Relaxed structures: Hf4Zn2In5

In Hf4Zn2In5, every In atom was replaced by Ga, Cd or Sn. Each began in the structure of Hf4Zn2In5, and the atoms and the lattice relaxed within its symmetry.

Hf4Zn2In5 (P2/m), relaxed in PBEsol:
{"group": "P2/m", "cell": {"a": 7.429, "b": 3.127, "c": 9.453, "beta": 94.67}, "sites": [["Hf", "2m", 0.2468, 0, 0.5579], ["Hf", "2m", 0.3308, 0, 0.1258], ["In", "1b", 0, 0.5, 0], ["In", "2n", 0.0613, 0.5, 0.3116], ["In", "2n", 0.3213, 0.5, 0.8406], ["Zn", "2n", 0.4369, 0.5, 0.3703]]}

Hf4Zn2In5 (P2/m), relaxed in HISS:
{"group": "P2/m", "cell": {"a": 7.451, "b": 3.159, "c": 9.55, "beta": 94.77}, "sites": [["Hf", "2m", 0.2434, 0, 0.556], ["Hf", "2m", 0.3327, 0, 0.1244], ["In", "1b", 0, 0.5, 0], ["In", "2n", 0.0622, 0.5, 0.3091], ["In", "2n", 0.32, 0.5, 0.8394], ["Zn", "2n", 0.4368, 0.5, 0.3701]]}

Hf4Zn2Ga5 (P2/m), relaxed in PBEsol:
{"group": "P2/m", "cell": {"a": 6.902, "b": 3.009, "c": 9.015, "beta": 94.5}, "sites": [["Ga", "1b", 0, 0.5, 0], ["Ga", "2n", 0.0724, 0.5, 0.2957], ["Ga", "2n", 0.307, 0.5, 0.834], ["Hf", "2m", 0.2179, 0, 0.5578], ["Hf", "2m", 0.3336, 0, 0.111], ["Zn", "2n", 0.4422, 0.5, 0.3668]]}

Hf4Zn2Ga5 (P2/m), relaxed in HSE06:
{"group": "P2/m", "cell": {"a": 6.977, "b": 3.049, "c": 9.119, "beta": 94.72}, "sites": [["Ga", "1b", 0, 0.5, 0], ["Ga", "2n", 0.0709, 0.5, 0.2962], ["Ga", "2n", 0.3084, 0.5, 0.8352], ["Hf", "2m", 0.2189, 0, 0.5577], ["Hf", "2m", 0.3333, 0, 0.1116], ["Zn", "2n", 0.4411, 0.5, 0.3667]]}

Hf4Zn2Ga5 (P2/m), relaxed in HISS:
{"group": "P2/m", "cell": {"a": 6.94, "b": 3.045, "c": 9.074, "beta": 94.77}, "sites": [["Ga", "1b", 0, 0.5, 0], ["Ga", "2n", 0.0701, 0.5, 0.2962], ["Ga", "2n", 0.3084, 0.5, 0.8353], ["Hf", "2m", 0.2198, 0, 0.5575], ["Hf", "2m", 0.3334, 0, 0.1121], ["Zn", "2n", 0.4407, 0.5, 0.3666]]}

Hf4Zn2Cd5 (P2/m), relaxed in PBEsol:
{"group": "P2/m", "cell": {"a": 7.393, "b": 3.013, "c": 9.541, "beta": 93.71}, "sites": [["Cd", "1b", 0, 0.5, 0], ["Cd", "2n", 0.0695, 0.5, 0.2979], ["Cd", "2n", 0.3034, 0.5, 0.8327], ["Hf", "2m", 0.2287, 0, 0.5502], ["Hf", "2m", 0.35, 0, 0.1193], ["Zn", "2n", 0.446, 0.5, 0.3694]]}

Hf4Zn2Cd5 (P2/m), relaxed in HSE06:
{"group": "P2/m", "cell": {"a": 7.506, "b": 3.079, "c": 9.663, "beta": 93.45}, "sites": [["Cd", "1b", 0, 0.5, 0], ["Cd", "2n", 0.0715, 0.5, 0.2976], ["Cd", "2n", 0.304, 0.5, 0.832], ["Hf", "2m", 0.2268, 0, 0.5495], ["Hf", "2m", 0.3525, 0, 0.1187], ["Zn", "2n", 0.4468, 0.5, 0.3697]]}

Hf4Zn2Cd5 (P2/m), relaxed in HISS:
{"group": "P2/m", "cell": {"a": 7.463, "b": 3.1, "c": 9.61, "beta": 93.45}, "sites": [["Cd", "1b", 0, 0.5, 0], ["Cd", "2n", 0.0712, 0.5, 0.2979], ["Cd", "2n", 0.3048, 0.5, 0.8324], ["Hf", "2m", 0.2287, 0, 0.5495], ["Hf", "2m", 0.3526, 0, 0.1197], ["Zn", "2n", 0.4467, 0.5, 0.3696]]}

Hf4Zn2Sn5 (P2/m), relaxed in PBEsol:
{"group": "P2/m", "cell": {"a": 7.57, "b": 3.114, "c": 9.598, "beta": 91.17}, "sites": [["Hf", "2m", 0.241, 0, 0.5757], ["Hf", "2m", 0.3127, 0, 0.1137], ["Sn", "1b", 0, 0.5, 0], ["Sn", "2n", 0.0781, 0.5, 0.3274], ["Sn", "2n", 0.3481, 0.5, 0.8382], ["Zn", "2n", 0.4318, 0.5, 0.3767]]}

Hf4Zn2Sn5 (P2/m), relaxed in HSE06:
{"group": "P2/m", "cell": {"a": 7.661, "b": 3.11, "c": 9.823, "beta": 90.15}, "sites": [["Hf", "2m", 0.2392, 0, 0.5813], ["Hf", "2m", 0.3101, 0, 0.1119], ["Sn", "1b", 0, 0.5, 0], ["Sn", "2n", 0.0825, 0.5, 0.3304], ["Sn", "2n", 0.3516, 0.5, 0.8381], ["Zn", "2n", 0.4306, 0.5, 0.3786]]}

Hf4Zn2Sn5 (P2/m), relaxed in HISS:
{"group": "P2/m", "cell": {"a": 7.629, "b": 3.1, "c": 9.803, "beta": 90.03}, "sites": [["Hf", "2m", 0.2389, 0, 0.418], ["Hf", "2m", 0.3105, 0, 0.8883], ["Sn", "1b", 0, 0.5, 0], ["Sn", "2n", 0.084, 0.5, 0.6692], ["Sn", "2n", 0.3517, 0.5, 0.1622], ["Zn", "2n", 0.4307, 0.5, 0.6211]]}

Hf4Zn2Cd5 (P2/m), held on the lattice of Hf4Zn2In5, relaxed in r2SCAN:
{"group": "P2/m", "cell": {"a": 7.481, "b": 3.16, "c": 9.504, "beta": 94.78}, "sites": [["Cd", "1b", 0, 0.5, 0], ["Cd", "2n", 0.0665, 0.5, 0.3016], ["Cd", "2n", 0.3082, 0.5, 0.8353], ["Hf", "2m", 0.2361, 0, 0.5515], ["Hf", "2m", 0.3495, 0, 0.1229], ["Zn", "2n", 0.4434, 0.5, 0.3695]]}

Hf4Zn2Cd5 (P2/m), held on the lattice of Hf4Zn2In5, relaxed in PBEsol:
{"group": "P2/m", "cell": {"a": 7.429, "b": 3.128, "c": 9.451, "beta": 94.67}, "sites": [["Cd", "1b", 0, 0.5, 0], ["Cd", "2n", 0.0667, 0.5, 0.301], ["Cd", "2n", 0.3077, 0.5, 0.8351], ["Hf", "2m", 0.234, 0, 0.5514], ["Hf", "2m", 0.3483, 0, 0.1219], ["Zn", "2n", 0.4438, 0.5, 0.3694]]}

Hf4Zn2Cd5 (P2/m), held on the lattice of Hf4Zn2In5, relaxed in HSE06:
{"group": "P2/m", "cell": {"a": 7.486, "b": 3.164, "c": 9.584, "beta": 94.77}, "sites": [["Cd", "1b", 0, 0.5, 0], ["Cd", "2n", 0.0693, 0.5, 0.2996], ["Cd", "2n", 0.3072, 0.5, 0.8337], ["Hf", "2m", 0.231, 0, 0.5508], ["Hf", "2m", 0.3513, 0, 0.1199], ["Zn", "2n", 0.4445, 0.5, 0.3693]]}

Hf4Zn2Cd5 (P2/m), held on the lattice of Hf4Zn2In5, relaxed in HISS:
{"group": "P2/m", "cell": {"a": 7.451, "b": 3.159, "c": 9.55, "beta": 94.77}, "sites": [["Cd", "1b", 0, 0.5, 0], ["Cd", "2n", 0.0693, 0.5, 0.2993], ["Cd", "2n", 0.3072, 0.5, 0.8334], ["Hf", "2m", 0.2317, 0, 0.5506], ["Hf", "2m", 0.3513, 0, 0.1198], ["Zn", "2n", 0.4445, 0.5, 0.3694]]}
